Relaxed surfaces of Ti2CrB6 (P6/mmm)

Miller indices refer to the conventional cell with roughly a = 5.2 Å, c = 3.1 Å. A slab's termination, or an adsorbate's site, needn't be the most stable one. Unless it was free, the lattice is the bulk crystal's, which may come from another functional.

A (11-21) slab (30 B, 5 Cr and 10 Ti atoms, net moment 3.9 μB), relaxed in RPBE:
45
Lattice="6.1367 0 0 -0.5725 6.1099 0 0 0 23.487" pbc="T T F"
B 3.859 2.037 7.428
B 1.668 4.032 7.428
B 5.488 6.026 7.443
Ti 2.22 0.184 7.723
Ti -0.023 2.228 7.723
B 4.55 0.511 7.86
B 2.323 2.551 7.884
Cr 3.876 4.256 7.887
B 0.084 4.578 7.86
B 1.566 1.72 9.36
B 5.486 3.782 9.353
B 3.254 5.815 9.353
Ti 3.893 2.04 9.744
Ti 1.668 4.067 9.744
Cr 5.538 6.081 9.741
B 2.307 0.302 10.039
B 0.086 2.325 10.039
B 3.996 4.387 10.049
B 5.489 1.52 11.401
B 3.241 3.559 11.429
B 1.001 5.606 11.401
Cr 1.664 1.827 11.744
Ti 5.569 3.859 11.744
Ti 3.323 5.905 11.744
B 0.087 0.095 12.058
B 3.976 2.135 12.086
B 1.755 4.158 12.086
B 3.242 1.329 13.448
B 1.021 3.352 13.448
B 4.896 5.377 13.438
Ti 5.571 1.614 13.743
Cr 3.354 3.683 13.746
Ti 1.087 5.698 13.743
B 1.762 1.934 14.127
B 5.638 3.949 14.134
B 3.406 5.982 14.134
B 1.005 1.103 15.603
B 4.914 3.143 15.627
B 2.671 5.186 15.627
Cr 5.016 5.508 15.6
Ti 3.351 1.427 15.764
Ti 1.108 3.47 15.764
B 3.404 3.738 16.044
B 5.605 1.617 16.059
B 1.087 5.732 16.059

A (11-21) slab with Cl added as an adsorbate (30 B, 1 Cl, 5 Cr and 10 Ti atoms, net moment 4.4 μB), relaxed in RPBE with the first 24 atoms held:
46
Lattice="6.1367 0 0 -0.5725 6.1099 0 0 0 23.487" pbc="T T F"
B 3.859 2.037 6.178
B 1.668 4.032 6.178
B 5.488 6.026 6.193
Ti 2.22 0.184 6.473
Ti -0.023 2.228 6.473
B 4.55 0.511 6.61
B 2.323 2.551 6.634
Cr 3.876 4.256 6.637
B 0.084 4.578 6.61
B 1.566 1.72 8.11
B 5.486 3.782 8.103
B 3.254 5.815 8.103
Ti 3.893 2.04 8.494
Ti 1.668 4.067 8.494
Cr 5.538 6.081 8.491
B 2.307 0.302 8.789
B 0.086 2.325 8.789
B 3.996 4.387 8.799
B 5.489 1.52 10.151
B 3.241 3.559 10.179
B 1.001 5.606 10.151
Cr 1.664 1.827 10.494
Ti 5.569 3.859 10.494
Ti 3.323 5.905 10.494
B 0.088 0.096 10.807
B 3.974 2.133 10.835
B 1.753 4.155 10.835
B 3.24 1.329 12.199
B 1.021 3.35 12.199
B 4.902 5.382 12.186
Ti 5.568 1.615 12.489
Cr 3.341 3.669 12.541
Ti 1.089 5.694 12.489
B 1.761 1.933 12.886
B 5.631 3.951 12.866
B 3.409 5.975 12.866
B 0.993 1.09 14.307
B 4.944 3.158 14.318
B 2.682 5.216 14.317
Cr 5.044 5.538 14.359
Ti 3.364 1.401 14.522
Ti 1.082 3.48 14.522
B 5.611 1.631 14.811
B 1.1 5.738 14.811
B 3.536 3.882 14.894
Cl 2.741 3.014 16.453

A (11-21) slab with Cl added as an adsorbate (30 B, 1 Cl, 5 Cr and 10 Ti atoms, net moment 5.2 μB), relaxed in RPBE with the first 24 atoms held:
46
Lattice="6.1367 0 0 -0.5725 6.1099 0 0 0 23.487" pbc="T T F"
B 3.859 2.037 6.178
B 1.668 4.032 6.178
B 5.488 6.026 6.193
Ti 2.22 0.184 6.473
Ti -0.023 2.228 6.473
B 4.55 0.511 6.61
B 2.323 2.551 6.634
Cr 3.876 4.256 6.637
B 0.084 4.578 6.61
B 1.566 1.72 8.11
B 5.486 3.782 8.103
B 3.254 5.815 8.103
Ti 3.893 2.04 8.494
Ti 1.668 4.067 8.494
Cr 5.538 6.081 8.491
B 2.307 0.302 8.789
B 0.086 2.325 8.789
B 3.996 4.387 8.799
B 5.489 1.52 10.151
B 3.241 3.559 10.179
B 1.001 5.606 10.151
Cr 1.664 1.827 10.494
Ti 5.569 3.859 10.494
Ti 3.323 5.905 10.494
B 0.088 0.099 10.815
B 3.98 2.134 10.837
B 1.754 4.158 10.831
B 3.246 1.333 12.199
B 1.022 3.358 12.189
B 4.899 5.379 12.197
Ti 5.565 1.616 12.526
Cr 3.332 3.659 12.485
Ti 1.094 5.703 12.49
B 1.756 1.94 12.866
B 5.645 3.956 12.886
B 3.42 5.991 12.892
B 1.054 1.134 14.321
B 4.939 3.191 14.344
B 2.673 5.178 14.301
Cr 5.069 5.504 14.401
Ti 3.342 1.444 14.508
Ti 1.143 3.499 14.502
B 3.416 3.742 14.776
B 1.121 5.757 14.796
B 5.709 1.751 14.906
Cl 4.992 0.86 16.444

A (11-21) slab with OH added as an adsorbate (30 B, 5 Cr, 1 H, 1 O and 10 Ti atoms, net moment 3 μB), relaxed in RPBE with the first 24 atoms held:
47
Lattice="6.1367 0 0 -0.5725 6.1099 0 0 0 23.487" pbc="T T F"
B 3.859 2.037 6.178
B 1.668 4.032 6.178
B 5.488 6.026 6.193
Ti 2.22 0.184 6.473
Ti -0.023 2.228 6.473
B 4.55 0.511 6.61
B 2.323 2.551 6.634
Cr 3.876 4.256 6.637
B 0.084 4.578 6.61
B 1.566 1.72 8.11
B 5.486 3.782 8.103
B 3.254 5.815 8.103
Ti 3.893 2.04 8.494
Ti 1.668 4.067 8.494
Cr 5.538 6.081 8.491
B 2.307 0.302 8.789
B 0.086 2.325 8.789
B 3.996 4.387 8.799
B 5.489 1.52 10.151
B 3.241 3.559 10.179
B 1.001 5.606 10.151
Cr 1.664 1.827 10.494
Ti 5.569 3.859 10.494
Ti 3.323 5.905 10.494
B 0.087 0.095 10.802
B 3.974 2.135 10.839
B 1.755 4.156 10.839
B 3.239 1.329 12.2
B 1.021 3.349 12.2
B 4.901 5.382 12.174
Ti 5.567 1.613 12.49
Ti 1.087 5.693 12.49
Cr 3.346 3.674 12.572
B 1.759 1.931 12.892
B 5.632 3.95 12.859
B 3.407 5.976 12.859
B 0.981 1.078 14.316
B 4.946 3.154 14.306
B 2.679 5.219 14.306
Cr 5.02 5.512 14.368
Ti 3.355 1.397 14.519
Ti 1.077 3.471 14.518
B 5.606 1.638 14.823
B 1.107 5.735 14.823
B 3.516 3.861 14.895
O 2.759 3.032 15.936
H 2.946 3.241 16.864

A (11-21) slab with OH added as an adsorbate (30 B, 5 Cr, 1 H, 1 O and 10 Ti atoms, net moment 4.7 μB), relaxed in RPBE with the first 24 atoms held:
47
Lattice="6.1367 0 0 -0.5725 6.1099 0 0 0 23.487" pbc="T T F"
B 3.859 2.037 6.178
B 1.668 4.032 6.178
B 5.488 6.026 6.193
Ti 2.22 0.184 6.473
Ti -0.023 2.228 6.473
B 4.55 0.511 6.61
B 2.323 2.551 6.634
Cr 3.876 4.256 6.637
B 0.084 4.578 6.61
B 1.566 1.72 8.11
B 5.486 3.782 8.103
B 3.254 5.815 8.103
Ti 3.893 2.04 8.494
Ti 1.668 4.067 8.494
Cr 5.538 6.081 8.491
B 2.307 0.302 8.789
B 0.086 2.325 8.789
B 3.996 4.387 8.799
B 5.489 1.52 10.151
B 3.241 3.559 10.179
B 1.001 5.606 10.151
Cr 1.664 1.827 10.494
Ti 5.569 3.859 10.494
Ti 3.323 5.905 10.494
B 0.087 0.1 10.808
B 3.978 2.135 10.845
B 1.756 4.157 10.83
B 3.238 1.332 12.212
B 1.029 3.348 12.186
B 4.893 5.376 12.17
Ti 5.557 1.608 12.535
Cr 3.351 3.68 12.501
Ti 1.094 5.699 12.492
B 5.65 3.944 12.849
B 1.745 1.931 12.886
B 3.411 5.989 12.896
B 4.927 3.188 14.285
Cr 5.05 5.424 14.303
B 1.011 1.116 14.365
B 2.676 5.193 14.358
Ti 3.336 1.439 14.546
Ti 1.134 3.493 14.495
B 3.431 3.757 14.791
B 1.082 5.733 14.815
B 5.66 1.749 14.965
O 4.899 1.356 16.179
H 5.216 0.525 16.581

A (11-21) slab with OH added as an adsorbate (30 B, 5 Cr, 1 H, 1 O and 10 Ti atoms, net moment 5.4 μB), relaxed in RPBE with the first 24 atoms held:
47
Lattice="6.1367 0 0 -0.5725 6.1099 0 0 0 23.487" pbc="T T F"
B 3.859 2.037 6.178
B 1.668 4.032 6.178
B 5.488 6.026 6.193
Ti 2.22 0.184 6.473
Ti -0.023 2.228 6.473
B 4.55 0.511 6.61
B 2.323 2.551 6.634
Cr 3.876 4.256 6.637
B 0.084 4.578 6.61
B 1.566 1.72 8.11
B 5.486 3.782 8.103
B 3.254 5.815 8.103
Ti 3.893 2.04 8.494
Ti 1.668 4.067 8.494
Cr 5.538 6.081 8.491
B 2.307 0.302 8.789
B 0.086 2.325 8.789
B 3.996 4.387 8.799
B 5.489 1.52 10.151
B 3.241 3.559 10.179
B 1.001 5.606 10.151
Cr 1.664 1.827 10.494
Ti 5.569 3.859 10.494
Ti 3.323 5.905 10.494
B 0.09 0.096 10.815
B 3.977 2.134 10.83
B 1.753 4.161 10.837
B 3.247 1.331 12.187
B 1.023 3.356 12.199
B 4.897 5.379 12.195
Ti 5.574 1.622 12.492
Cr 3.333 3.659 12.488
Ti 1.093 5.693 12.53
B 1.765 1.927 12.863
B 5.645 3.964 12.896
B 3.41 5.989 12.88
B 1.033 1.157 14.313
B 4.902 3.143 14.302
B 2.721 5.214 14.329
Cr 5.005 5.57 14.4
Ti 3.375 1.461 14.499
Ti 1.129 3.459 14.51
B 5.628 1.655 14.806
B 3.405 3.751 14.785
B 1.208 5.84 14.912
O 0.465 5.047 15.96
H 0.558 5.347 16.878
